Computed properties of ZrPt2Ge3 (I4/mmm)

ZrPt2Ge3 was built from ZrNi2Ge3 (I4/mmm; itself a constructed crystal) by replacing Ni by Pt.

VASP relaxed the cell in r2SCAN, with PBE PAW potentials (Ge_d, Zr_sv, Pt), a 500 eV cutoff, Gaussian smearing of 0.1 eV. That geometry also served for BEEF-vdW (VASP). A copy was also relaxed with PBEsol (VASP) and the machine-learned potential PET-OMat-S.

Computing times, on virtual CPUs of a shared Intel Xeon server
Method | k-points | One run
r2SCAN (VASP) | 8×8×8 | 2.9 min on 16 CPUs
PBEsol (VASP) | 8×8×8 | 1.9 min on 8 CPUs
BEEF-vdW (VASP) | 8×8×8 | 4.1 min on 4 CPUs
PET-OMat-S | n/a | under 1 s on 1 CPU
One run is the wall time to compute the 12-atom cell from scratch, at fixed geometry with those k-points, plus any analysis of its bands, orbitals and charges, which differs between methods.

A machine-learned potential finds that this structure, once disturbed, distorts and gains at least 93 meV per atom. BEEF-vdW is a GGA with nonlocal correlation for dispersion forces, fitted with surface chemistry in mind. The density of states is a broadened average over interpolated bands, and can be 20% or more from the value at the Fermi level itself.

data_ZrPt2Ge3
_symmetry_space_group_name_H-M 'I4/mmm'
_symmetry_Int_Tables_number 139
_cell_length_a 4.124
_cell_length_b 4.124
_cell_length_c 25.216
_cell_angle_alpha 90
_cell_angle_beta 90
_cell_angle_gamma 90
loop_
_atom_site_label
_atom_site_fract_x
_atom_site_fract_y
_atom_site_fract_z
Pt1 0 0.5 0.25
Pt2 0 0 0.3994
Ge1 0 0 0.3057
Ge2 0 0.5 0.0487
Zr1 0 0 0.1531

Method | Formation energy (eV/atom) | Volume per atom (Å³) | Density of states within 0.4 eV of E_F (states/eV per atom)
r2SCAN | −0.534 | 17.87 | 0.35
PBEsol | −0.547 | 17.62 | 0.39
PET-OMat-S | −0.495 | 18.39 | n/a
BEEF-vdW | n/a | n/a | 0.39

It has no band gap in r2SCAN, and the states at the Fermi level are mainly Pt d and Zr d.

At 0 K, PET-OMat-S finds it unstable, with imaginary vibration at the zone centre (down to 84i cm⁻¹).